Relaxed structures from a DFT study of Zr on Si's site at the extrinsic stacking fault on (111) in Si (Fd-3m)

They can include metastable forms, forms that only their symmetry keeps from distorting, and reference structures, such as a clean host or a free molecule. Many lattices were held, and may come from another functional. Learned potentials proposed many of the starting structures, and made any amorphous part.

A periodic cell with the fault and a point defect at one site (239 Si and 1 Zr atoms), relaxed in r2SCAN:
240
Lattice="11.54 -6.6626 0 0 13.3252 0 0 0 31.4439" pbc="T T T"
Si 5.77 -3.331 -0.002
Si 9.573 -3.224 0.015
Si 3.961 -0.016 0.015
Si 7.694 0 0.004
Si 9.545 3.24 0.015
Si 5.77 3.331 -0.001
Si 1.967 3.439 0.015
Si 7.579 6.646 0.015
Si 0 6.662 -0.001
Si 3.847 6.663 0.004
Si 1.995 9.902 0.015
Si -0.001 0 1.966
Si 5.768 -3.33 2.353
Si 9.621 -3.325 2.359
Si 3.849 -0.007 2.359
Si 7.693 0 2.355
Si 1.918 3.337 2.359
Si 5.771 3.332 2.353
Si 9.609 3.332 2.359
Si 0 6.661 2.353
Si 3.846 6.663 2.355
Si 7.69 6.656 2.359
Si 1.931 9.995 2.359
Si 1.857 -1.072 3.032
Si 0 2.145 3.032
Si 9.682 5.59 3.032
Si 7.693 -4.441 3.125
Si 5.772 -1.111 3.14
Si 9.616 -1.108 3.14
Si 3.846 2.221 3.125
Si 7.691 2.22 3.14
Si 1.923 5.555 3.14
Si 5.768 5.551 3.14
Si 0 8.884 3.125
Si 3.849 8.882 3.14
Si 1.905 -1.1 5.411
Si -0.001 2.201 5.411
Si 9.633 5.562 5.411
Si 7.695 -4.443 5.48
Si 5.77 -1.112 5.49
Si 9.617 -1.109 5.49
Si 3.843 2.219 5.48
Si 7.69 2.221 5.49
Si 1.921 5.554 5.49
Si 5.768 5.55 5.49
Si -0.001 8.887 5.48
Si 3.848 8.884 5.49
Si 9.626 -5.558 6.241
Si 3.826 -2.209 6.239
Si 1.913 1.105 6.24
Si -0.001 4.419 6.239
Si 7.712 4.453 6.239
Si -0.001 11.115 6.241
Si 7.694 -2.223 6.269
Si 5.766 1.111 6.269
Si 9.618 1.113 6.269
Si 3.845 4.439 6.269
Si 1.921 7.775 6.269
Si 5.772 7.774 6.269
Si 9.62 -5.555 8.602
Si 3.836 -2.215 8.601
Si 7.693 -2.222 8.622
Si 1.918 1.108 8.602
Si 5.768 1.111 8.622
Si 9.617 1.111 8.622
Si -0.001 4.431 8.601
Si 3.846 4.44 8.622
Si 7.702 4.447 8.601
Si 1.922 7.774 8.622
Si 5.771 7.773 8.622
Si -0.001 11.109 8.602
Si 5.762 -3.327 9.395
Si 9.618 -3.336 9.398
Si -0.001 0 9.398
Si 3.841 0.001 9.397
Si 7.693 0 9.404
Si 1.921 3.326 9.397
Si 5.777 3.336 9.395
Si 9.62 3.335 9.398
Si -0.001 6.654 9.395
Si 3.846 6.663 9.404
Si 7.698 6.664 9.398
Si 1.919 9.998 9.398
Si 5.766 -3.329 11.752
Si 9.617 -3.334 11.753
Si -0.001 0 11.753
Si 3.844 0 11.753
Si 7.693 0 11.758
Si 1.922 3.329 11.753
Si 5.773 3.333 11.751
Si 9.617 3.333 11.753
Si -0.001 6.658 11.752
Si 3.846 6.662 11.758
Si 7.695 6.663 11.753
Si 1.921 9.996 11.753
Si 7.691 -4.441 12.54
Si 1.922 -1.11 12.545
Si 5.768 -1.11 12.544
Si 9.616 -1.113 12.544
Si 0 2.219 12.545
Si 3.848 2.222 12.54
Si 7.695 2.222 12.544
Si 1.923 5.55 12.544
Si 5.771 5.553 12.544
Si 9.617 5.553 12.545
Si 0 8.881 12.54
Si 3.845 8.885 12.544
Si 7.693 -4.441 14.917
Si 1.923 -1.11 14.92
Si 5.769 -1.11 14.92
Si 9.617 -1.111 14.92
Si 0 2.22 14.92
Si 3.848 2.221 14.917
Si 7.694 2.221 14.92
Si 1.923 5.552 14.92
Si 5.771 5.552 14.92
Si 9.617 5.552 14.92
Si 0 8.882 14.917
Si 3.846 8.884 14.92
Si 5.77 -3.331 15.709
Si 9.616 -3.332 15.708
Si 0 0 15.71
Si 3.846 0.001 15.708
Si 7.693 0 15.709
Si 1.924 3.33 15.708
Si 5.77 3.331 15.709
Si 9.618 3.331 15.708
Si 0 6.662 15.709
Si 3.847 6.663 15.709
Si 7.694 6.663 15.708
Si 1.922 9.994 15.708
Si 5.772 -3.332 18.063
Si 9.618 -3.332 18.061
Si 0.001 0 18.062
Si 3.847 0.001 18.061
Si 7.694 0 18.063
Si 1.924 3.331 18.061
Si 5.77 3.331 18.063
Si 9.618 3.332 18.061
Si 0.001 6.663 18.063
Si 3.848 6.663 18.063
Si 7.695 6.663 18.061
Si 1.923 9.995 18.061
Si 3.847 -2.221 18.849
Si 0.001 4.441 18.849
Si 7.695 4.442 18.849
Si 9.618 -5.553 18.852
Si 7.696 -2.222 18.852
Si 1.923 1.11 18.852
Si 5.769 1.109 18.852
Si 9.617 1.112 18.852
Si 3.846 4.441 18.852
Si 1.924 7.775 18.852
Si 5.772 7.772 18.852
Si 0.001 11.105 18.852
Si 9.619 -5.553 21.227
Si 3.847 -2.22 21.224
Si 7.697 -2.222 21.228
Si 1.923 1.11 21.227
Si 5.769 1.109 21.228
Si 9.618 1.114 21.228
Si 0.001 4.44 21.225
Si 3.845 4.44 21.228
Si 7.696 4.442 21.225
Si 1.925 7.776 21.228
Si 5.774 7.771 21.228
Si 0.001 11.106 21.227
Si 5.771 -3.331 22.012
Si 9.621 -3.334 22.02
Si 0.001 0 22.021
Si 3.844 -0.002 22.02
Si 7.695 0 22.014
Si 1.921 3.329 22.02
Si 5.772 3.332 22.012
Si 9.619 3.336 22.02
Si 0.001 6.662 22.012
Si 3.848 6.663 22.014
Si 7.699 6.661 22.02
Si 1.924 9.998 22.02
Si 5.768 -3.33 24.365
Si 9.621 -3.336 24.378
Si 0.001 0 24.379
Si 3.842 -0.001 24.377
Si 7.694 0 24.367
Si 1.921 3.327 24.377
Si 5.774 3.333 24.365
Si 9.619 3.337 24.378
Si 0.001 6.659 24.365
Si 3.848 6.663 24.367
Si 7.7 6.661 24.378
Si 1.923 9.999 24.377
Si 7.691 -4.44 25.152
Si 1.917 -1.106 25.18
Si 5.769 -1.109 25.151
Si 9.618 -1.112 25.151
Si 0.001 2.212 25.18
Si 3.851 2.223 25.151
Si 7.696 2.222 25.151
Si 1.925 5.55 25.151
Si 5.773 5.554 25.151
Si 9.625 5.556 25.18
Si 0.001 8.88 25.152
Si 3.846 8.884 25.151
Si 7.677 -4.432 27.506
Si 5.77 -1.109 27.504
Si 9.617 -1.112 27.504
Si 3.864 2.231 27.505
Si 7.696 2.221 27.504
Si 1.925 5.55 27.504
Si 5.772 5.554 27.504
Si 0 8.864 27.506
Si 3.845 8.884 27.504
Si 1.921 -1.109 27.551
Si 0 2.218 27.551
Si 9.62 5.554 27.552
Si 9.583 -5.532 28.336
Si 3.853 -2.224 28.301
Si 7.691 -2.213 28.297
Si 1.958 1.13 28.335
Si 5.779 1.11 28.297
Si 9.612 1.103 28.297
Si 0.001 4.449 28.301
Si 3.851 4.45 28.297
Si 7.688 4.439 28.301
Si 1.929 7.766 28.297
Si 5.762 7.772 28.297
Si 0.001 11.065 28.336
Zr 0.001 0 30.548
Si 7.655 -2.179 30.649
Si 5.825 1.123 30.649
Si 9.601 1.057 30.649
Si 3.885 4.483 30.649
Si 1.94 7.719 30.649
Si 5.716 7.786 30.649
Si 9.346 -5.396 30.713
Si 3.853 -2.225 30.65
Si 2.195 1.268 30.711
Si 0 4.45 30.65
Si 7.686 4.437 30.65
Si 0 10.792 30.713

A periodic cell with the fault and a point defect at one site (239 Si and 1 Zr atoms), relaxed in r2SCAN:
240
Lattice="11.54 -6.6626 0 0 13.3252 0 0 0 31.4439" pbc="T T T"
Zr 10.822 6.248 0.282
Si 5.79 -3.314 2.337
Si 9.63 -3.311 2.345
Si 3.877 0.009 2.335
Si 7.719 0.025 2.336
Si 5.787 3.341 2.335
Si 1.946 3.354 2.335
Si 9.664 3.363 2.32
Si 0.025 6.672 2.337
Si 3.881 6.673 2.336
Si 7.744 6.688 2.32
Si 1.947 9.996 2.346
Si 0.166 0.096 2.614
Si 7.714 -4.423 3.125
Si 5.801 -1.09 3.126
Si 9.64 -1.09 3.128
Si 3.863 2.231 3.126
Si 7.724 2.253 3.113
Si 1.956 5.57 3.126
Si 5.813 5.563 3.113
Si 9.682 5.59 3.144
Si 0.027 8.893 3.125
Si 3.876 8.893 3.128
Si 2.027 -1.137 3.214
Si 0.028 2.325 3.214
Si 7.716 -4.428 5.483
Si 1.985 -1.118 5.547
Si 5.799 -1.097 5.484
Si 9.641 -1.092 5.487
Si 3.872 2.235 5.481
Si 7.723 2.242 5.473
Si 0.024 2.278 5.547
Si 1.949 5.57 5.484
Si 5.803 5.567 5.473
Si 9.648 5.571 5.498
Si 0.023 8.896 5.483
Si 3.875 8.895 5.487
Si 9.641 -5.528 6.275
Si 3.901 -2.222 6.309
Si 7.72 -2.206 6.269
Si 1.952 1.127 6.277
Si 5.798 1.127 6.261
Si 9.639 1.128 6.268
Si 0.026 4.49 6.309
Si 3.875 4.458 6.261
Si 7.72 4.458 6.271
Si 1.949 7.789 6.269
Si 5.796 7.783 6.269
Si 0.033 11.114 6.275
Si 9.634 -5.541 8.629
Si 7.715 -2.21 8.625
Si 1.946 1.123 8.629
Si 5.793 1.123 8.618
Si 9.635 1.124 8.625
Si 3.869 4.455 8.618
Si 7.714 4.454 8.627
Si 1.943 7.786 8.625
Si 5.791 7.782 8.625
Si 0.018 11.114 8.629
Si 3.882 -2.218 8.652
Si 0.021 4.471 8.652
Si 5.801 -3.328 9.423
Si 9.637 -3.318 9.412
Si 0.02 0.011 9.409
Si 3.871 0.012 9.41
Si 7.713 0.011 9.407
Si 1.946 3.346 9.41
Si 5.789 3.342 9.406
Si 9.635 3.342 9.412
Si 0.019 6.688 9.423
Si 3.866 6.674 9.407
Si 7.712 6.673 9.412
Si 1.945 10.005 9.412
Si 5.79 -3.328 11.771
Si 9.63 -3.324 11.764
Si 0.013 0.007 11.761
Si 3.863 0.008 11.762
Si 7.707 0.007 11.76
Si 1.939 3.34 11.762
Si 5.783 3.339 11.759
Si 9.629 3.339 11.764
Si 0.013 6.678 11.771
Si 3.86 6.67 11.76
Si 7.706 6.669 11.764
Si 1.936 10.001 11.764
Si 1.937 -1.102 12.547
Si 5.784 -1.104 12.549
Si 9.629 -1.102 12.549
Si 0.014 2.228 12.547
Si 3.86 2.229 12.548
Si 7.705 2.228 12.548
Si 1.936 5.561 12.549
Si 5.782 5.558 12.548
Si 9.629 5.559 12.549
Si 3.86 8.89 12.549
Si 7.71 -4.438 12.556
Si 0.012 8.896 12.556
Si 7.699 -4.442 14.926
Si 1.928 -1.107 14.92
Si 5.776 -1.108 14.921
Si 9.621 -1.108 14.921
Si 0.006 2.223 14.92
Si 3.852 2.224 14.919
Si 7.698 2.223 14.921
Si 1.928 5.555 14.921
Si 5.775 5.554 14.921
Si 9.621 5.555 14.922
Si 0.003 8.888 14.926
Si 3.851 8.886 14.922
Si 5.774 -3.33 15.707
Si 9.621 -3.33 15.707
Si 0.004 0.002 15.707
Si 3.851 0.003 15.705
Si 7.697 0.002 15.707
Si 1.928 3.333 15.705
Si 5.773 3.333 15.707
Si 9.618 3.334 15.71
Si 0.003 6.665 15.707
Si 3.85 6.664 15.707
Si 7.697 6.662 15.71
Si 1.927 9.997 15.707
Si 9.614 -3.334 18.056
Si 3.845 0.001 18.054
Si 7.691 -0.001 18.057
Si 11.538 -0.002 18.057
Si 1.923 3.329 18.054
Si 5.767 3.329 18.057
Si 9.612 3.33 18.06
Si 3.845 6.661 18.057
Si 7.69 6.659 18.06
Si 11.538 6.661 18.057
Si 1.92 9.993 18.056
Si 5.767 9.993 18.057
Si 7.691 -2.222 18.842
Si 11.538 -2.227 18.836
Si 1.92 1.108 18.842
Si 5.767 1.109 18.844
Si 9.613 1.108 18.842
Si 3.844 4.439 18.844
Si 7.686 4.438 18.848
Si 11.535 4.44 18.844
Si 1.921 7.771 18.842
Si 5.766 7.771 18.842
Si 9.613 7.77 18.844
Si 3.841 11.105 18.836
Si 7.682 -2.226 21.214
Si 11.531 -2.236 21.205
Si 1.914 1.105 21.214
Si 5.76 1.105 21.216
Si 9.606 1.102 21.214
Si 3.837 4.436 21.216
Si 7.676 4.431 21.221
Si 11.527 4.435 21.217
Si 1.914 7.766 21.214
Si 5.758 7.768 21.214
Si 9.605 7.765 21.217
Si 3.83 11.103 21.205
Si 9.606 -3.338 22
Si 3.837 -0.004 22.001
Si 7.682 -0.006 22.004
Si 11.53 -0.018 21.986
Si 1.915 3.324 22.001
Si 5.752 3.321 22.017
Si 9.602 3.323 22.001
Si 3.836 6.656 22.004
Si 7.679 6.654 22.001
Si 11.53 6.657 22.003
Si 1.912 9.987 22
Si 5.749 9.994 21.986
Si 11.525 -0.032 24.332
Si 5.735 9.997 24.332
Si 9.598 -3.342 24.352
Si 3.831 -0.006 24.353
Si 7.677 -0.009 24.358
Si 1.91 3.321 24.353
Si 5.739 3.314 24.376
Si 9.595 3.317 24.353
Si 3.831 6.653 24.358
Si 7.671 6.651 24.353
Si 11.527 6.655 24.355
Si 1.905 9.983 24.352
Si 11.527 -4.448 25.136
Si 5.751 -1.116 25.14
Si 9.6 -1.123 25.137
Si 7.672 2.21 25.146
Si 11.522 2.184 25.096
Si 1.909 5.539 25.14
Si 5.75 5.539 25.147
Si 9.6 5.543 25.13
Si 3.828 8.875 25.137
Si 7.652 8.886 25.096
Si 1.912 12.207 25.135
Si 3.811 2.201 25.171
Si 11.52 2.167 27.435
Si 7.637 8.893 27.435
Si 11.536 -4.45 27.488
Si 5.749 -1.114 27.498
Si 9.6 -1.124 27.495
Si 3.778 2.182 27.538
Si 7.663 2.208 27.503
Si 1.91 5.536 27.497
Si 5.744 5.533 27.503
Si 9.597 5.541 27.484
Si 3.826 8.876 27.495
Si 1.913 12.216 27.488
Si 11.535 4.384 28.165
Si 9.564 7.798 28.166
Si 7.672 -2.226 28.276
Si 11.524 -2.231 28.283
Si 5.732 1.104 28.294
Si 9.595 1.099 28.272
Si 3.823 4.412 28.294
Si 7.68 4.434 28.274
Si 1.908 7.758 28.276
Si 5.749 7.76 28.272
Si 3.829 11.096 28.284
Si 1.853 1.07 28.389
Si 9.477 -5.32 30.466
Si 0.132 10.868 30.465
Si 3.854 -2.212 30.641
Si 7.658 -2.172 30.637
Si 9.595 1.09 30.631
Si 0.012 4.444 30.641
Si 7.712 4.453 30.628
Si 1.948 7.718 30.637
Si 5.742 7.765 30.631
Si 5.694 1.114 30.651
Si 3.812 4.374 30.651
Si 1.613 0.931 30.771
Si 5.769 -3.331 31.425
Si 9.585 -3.221 31.433
Si 3.727 0.014 31.425
Si 7.636 0.032 31.424
Si 1.875 3.222 31.425
Si 5.772 3.333 31.425
Si 9.654 3.317 31.39
Si 3.846 6.598 31.424
Si -0.001 6.662 31.425
Si 7.699 6.702 31.39
Si 2.003 9.911 31.433

A periodic cell with the fault and a point defect at one site (239 Si and 1 Zr atoms), relaxed in r2SCAN:
240
Lattice="11.54 -6.6626 0 0 13.3252 0 0 0 31.4439" pbc="T T T"
Si 5.768 -3.33 2.341
Si 9.614 -3.332 2.345
Si 3.851 0.002 2.345
Si 7.695 -0.001 2.344
Si 1.93 3.331 2.345
Si 5.775 3.332 2.341
Si 9.62 3.326 2.345
Si 0.002 6.658 2.341
Si 3.849 6.662 2.344
Si 7.692 6.665 2.345
Si 1.923 9.988 2.345
Si 0.002 -0.001 2.602
Si 7.691 -4.44 3.129
Si 5.772 -1.111 3.131
Si 9.618 -1.111 3.131
Si 3.852 2.222 3.129
Si 7.695 2.22 3.131
Si 1.926 5.551 3.131
Si 5.772 5.551 3.131
Si 0.002 8.878 3.129
Si 3.848 8.882 3.131
Si 1.959 -1.131 3.177
Si 0.002 2.259 3.177
Si 9.585 5.532 3.177
Si 7.694 -4.442 5.485
Si 1.949 -1.126 5.521
Si 5.773 -1.114 5.488
Si 9.619 -1.109 5.488
Si 0.001 2.248 5.521
Si 3.849 2.22 5.486
Si 7.692 2.219 5.488
Si 5.77 5.549 5.488
Si 9.593 5.537 5.521
Si 1.924 5.553 5.488
Si 0.002 8.881 5.485
Si 3.851 8.882 5.488
Si 9.616 -5.552 6.272
Si 3.866 -2.232 6.298
Si 7.697 -2.222 6.271
Si 1.926 1.11 6.272
Si 5.771 1.107 6.271
Si 9.617 1.111 6.271
Si 3.846 4.441 6.271
Si 7.678 4.431 6.298
Si 0.002 4.461 6.298
Si 1.926 7.773 6.271
Si 5.772 7.77 6.271
Si 0.002 11.101 6.272
Si 9.617 -5.553 8.626
Si 3.857 -2.228 8.645
Si 7.695 -2.222 8.626
Si 1.926 1.11 8.626
Si 5.77 1.108 8.626
Si 9.617 1.11 8.626
Si 3.847 4.44 8.626
Si 7.685 4.435 8.645
Si 0.001 4.451 8.645
Si 1.925 7.773 8.626
Si 5.772 7.771 8.626
Si 0.001 11.102 8.626
Si 5.779 -3.337 9.419
Si 9.618 -3.332 9.412
Si 0.001 -0.001 9.407
Si 3.849 -0.001 9.412
Si 7.695 -0.001 9.409
Si 1.925 3.331 9.412
Si 5.764 3.326 9.419
Si 9.617 3.33 9.412
Si 0.001 6.67 9.419
Si 3.848 6.661 9.409
Si 7.694 6.661 9.412
Si 1.925 9.992 9.412
Si 5.775 -3.335 11.768
Si 9.617 -3.333 11.763
Si 0.001 -0.001 11.759
Si 3.848 -0.001 11.763
Si 7.694 -0.001 11.761
Si 1.925 3.33 11.763
Si 5.767 3.328 11.768
Si 9.618 3.33 11.763
Si 0.001 6.666 11.768
Si 3.848 6.661 11.761
Si 7.694 6.662 11.763
Si 1.924 9.992 11.763
Si 1.924 -1.112 12.547
Si 5.772 -1.112 12.548
Si 9.618 -1.111 12.548
Si 0.001 2.219 12.547
Si 7.694 2.219 12.548
Si 1.924 5.552 12.548
Si 5.771 5.551 12.548
Si 9.618 5.551 12.547
Si 3.848 8.882 12.548
Si 7.697 -4.444 12.552
Si 3.846 2.218 12.552
Si 0.001 8.885 12.552
Si 7.695 -4.443 14.922
Si 1.925 -1.111 14.919
Si 5.772 -1.111 14.92
Si 9.618 -1.112 14.92
Si 0.002 2.219 14.919
Si 3.848 2.22 14.922
Si 7.695 2.22 14.92
Si 1.925 5.551 14.92
Si 5.772 5.551 14.92
Si 9.619 5.551 14.919
Si 0.002 8.883 14.922
Si 3.848 8.882 14.92
Si 5.771 -3.332 15.706
Si 9.618 -3.333 15.706
Si 0.001 -0.001 15.706
Si 3.848 -0.001 15.706
Si 7.695 -0.001 15.706
Si 1.924 3.33 15.706
Si 5.771 3.33 15.706
Si 9.618 3.33 15.706
Si 0.001 6.662 15.706
Si 3.848 6.661 15.706
Si 7.695 6.661 15.706
Si 1.924 9.993 15.706
Si 5.772 -3.332 18.055
Si 9.618 -3.333 18.054
Si 0.002 -0.001 18.056
Si 3.848 0 18.054
Si 7.695 -0.001 18.055
Si 1.926 3.33 18.054
Si 5.772 3.331 18.055
Si 9.62 3.331 18.054
Si 0.002 6.662 18.055
Si 3.849 6.662 18.055
Si 7.696 6.663 18.054
Si 1.925 9.993 18.054
Si 9.619 -5.553 18.842
Si 3.847 -2.221 18.837
Si 7.695 -2.221 18.84
Si 1.925 1.11 18.842
Si 5.772 1.109 18.84
Si 9.618 1.11 18.84
Si 0.002 4.439 18.837
Si 3.849 4.441 18.84
Si 7.697 4.442 18.837
Si 1.926 7.772 18.84
Si 5.772 7.772 18.84
Si 0.002 11.104 18.842
Si 9.619 -5.553 21.215
Si 3.845 -2.219 21.206
Si 7.695 -2.221 21.212
Si 1.926 1.11 21.215
Si 5.773 1.11 21.212
Si 9.619 1.109 21.212
Si 0.002 4.437 21.206
Si 3.85 4.442 21.212
Si 7.699 4.443 21.206
Si 1.926 7.771 21.212
Si 5.772 7.773 21.212
Si 0.002 11.104 21.215
Si 5.767 -3.328 21.991
Si 9.619 -3.331 21.998
Si 0.003 -0.001 22.004
Si 3.85 -0.001 21.998
Si 7.696 0 22.001
Si 1.926 3.332 21.998
Si 5.778 3.334 21.991
Si 9.618 3.331 21.998
Si 0.002 6.655 21.991
Si 3.849 6.662 22.001
Si 7.695 6.662 21.999
Si 1.927 9.993 21.998
Si 5.761 -3.325 24.339
Si 5.784 3.337 24.339
Si 0.002 6.649 24.339
Si 9.617 -3.331 24.35
Si 0.002 0 24.357
Si 3.85 0 24.35
Si 7.696 -0.001 24.354
Si 1.927 3.331 24.35
Si 9.619 3.329 24.35
Si 3.849 6.662 24.354
Si 7.694 6.663 24.35
Si 1.925 9.992 24.35
Si 7.681 -4.434 25.11
Si 1.927 -1.112 25.137
Si 5.771 -1.11 25.137
Si 9.619 -1.112 25.137
Si 0.002 2.223 25.137
Si 3.864 2.229 25.11
Si 7.697 2.22 25.137
Si 1.926 5.55 25.137
Si 5.773 5.553 25.137
Si 9.617 5.551 25.137
Si 0.002 8.866 25.111
Si 3.847 8.883 25.137
Si 7.675 -4.431 27.455
Si 1.93 -1.114 27.492
Si 5.773 -1.11 27.494
Si 9.617 -1.111 27.494
Si 0.002 2.227 27.492
Si 3.868 2.232 27.455
Si 7.696 2.219 27.494
Si 9.613 5.548 27.492
Si 1.927 5.552 27.494
Si 5.771 5.552 27.494
Si 0.002 8.86 27.456
Si 3.848 8.882 27.494
Si 9.592 -5.537 28.228
Si 1.952 1.125 28.228
Si 0.002 11.073 28.229
Si 3.852 -2.223 28.28
Si 7.695 -2.222 28.28
Si 5.772 1.111 28.28
Si 9.619 1.109 28.28
Si 0.002 4.445 28.28
Si 3.85 4.441 28.28
Si 7.692 4.439 28.28
Si 1.925 7.772 28.28
Si 5.772 7.773 28.28
Si 9.421 -5.439 30.551
Si 3.851 -2.223 30.636
Si 7.676 -2.198 30.64
Si 5.801 1.115 30.64
Si 9.609 1.081 30.64
Si 2.123 1.223 30.551
Si 0.002 4.443 30.635
Si 7.693 4.439 30.635
Si 3.868 4.464 30.64
Si 1.936 7.744 30.639
Si 5.743 7.778 30.64
Si 0.001 10.878 30.553
Si 5.771 -3.331 31.428
Si 9.595 -3.286 31.43
Zr 0.002 0.002 31.441
Si 3.901 -0.004 31.43
Si 7.695 -0.001 31.431
Si 5.772 3.331 31.428
Si 9.59 3.288 31.43
Si 1.949 3.376 31.43
Si 0.002 6.661 31.428
Si 3.848 6.662 31.431
Si 7.644 6.658 31.43
Si 1.954 9.95 31.43
